Relaxed point defects in TaAsO5 (Pnma)

Each is one defect in a periodic cell, named by the atoms that it adds and removes. Nearby atoms may have rearranged, and its site needn't be the most stable one. Unless it was free, the lattice is the bulk crystal's, which may come from another functional.

One O vacancy (As12O59Ta12), relaxed in r2SCAN:
83
Lattice="7.532 -6.6634 0 0 -6.6634 7.6528 -7.532 -19.9902 7.6528" pbc="T T T"
As 0.915 -1.666 0.948
O 2.778 -4.95 1.454
O 4.713 -9.683 1.862
O 0.967 -6.982 1.925
O 4.637 -7.002 1.851
Ta 0.784 -4.988 1.88
O 0.852 -2.978 1.963
O -1.006 -5.04 2.363
As 4.68 -8.344 2.846
O 3.341 -15.016 3.834
O 4.24 -11.717 3.794
O 3.296 -8.374 3.81
O -1.398 -8.295 3.782
O 1.369 -4.962 3.822
O 1.43 -11.718 3.923
As 2.842 -18.378 4.813
As 2.892 -11.717 4.78
O 1.037 -14.989 5.321
O 0.891 -8.552 5.329
O -0.913 -16.942 5.677
Ta -0.828 -14.895 5.7
O 6.678 -12.861 5.684
Ta -0.865 -8.075 5.67
O 2.847 -19.711 5.81
O 2.839 -17.024 5.787
Ta -4.589 -15.047 5.829
Ta 2.919 -15.042 5.815
O 2.962 -13.057 5.791
O -0.887 -13.003 5.813
O 2.921 -10.37 5.773
Ta 2.914 -8.388 5.793
O 4.834 -15.172 6.136
O -2.767 -15.019 6.198
As -0.947 -11.396 6.505
As -0.925 -18.243 6.701
O -0.452 -21.673 7.644
O -2.35 -18.304 7.612
O -2.317 -11.66 7.59
O 5.177 -11.661 7.606
O 0.385 -11.602 7.648
O -0.477 -8.28 7.629
O 0.458 -24.88 7.66
O -5.206 -21.699 7.682
O 2.341 -21.718 7.71
O 0.438 -18.262 7.689
O -0.4 -15.071 7.669
O 2.393 -15.046 7.714
As 0.92 -21.67 8.622
As 0.971 -15.02 8.639
O 2.766 -18.332 9.128
O -4.75 -18.302 9.155
Ta 4.623 -18.344 9.4
Ta -2.959 -25.001 9.519
O -6.604 -20.288 9.55
O -2.856 -20.329 9.521
Ta -2.919 -18.337 9.497
O -2.856 -13.683 9.48
O -2.805 -23.016 9.575
O 0.917 -20.314 9.587
O -2.809 -16.355 9.556
Ta 0.833 -24.973 9.682
O 0.89 -22.986 9.65
Ta 0.853 -18.324 9.672
O 0.953 -16.333 9.671
O -0.989 -25.021 10.017
O -0.983 -18.337 10.047
As -2.808 -21.653 10.536
As -2.822 -14.989 10.507
O -1.441 -28.26 11.426
O -3.36 -25.066 11.486
O -4.191 -21.667 11.501
O -1.395 -21.604 11.451
O -3.309 -18.365 11.504
O 1.416 -25.029 11.556
As -4.779 -25.029 12.408
O 0.983 -28.311 12.947
O -0.984 -30.235 13.331
Ta -0.831 -28.234 13.301
O -4.858 -26.394 13.373
O -0.895 -26.282 13.393
O -4.697 -23.69 13.413
O -2.817 -28.264 13.818
As -0.933 -31.507 14.387
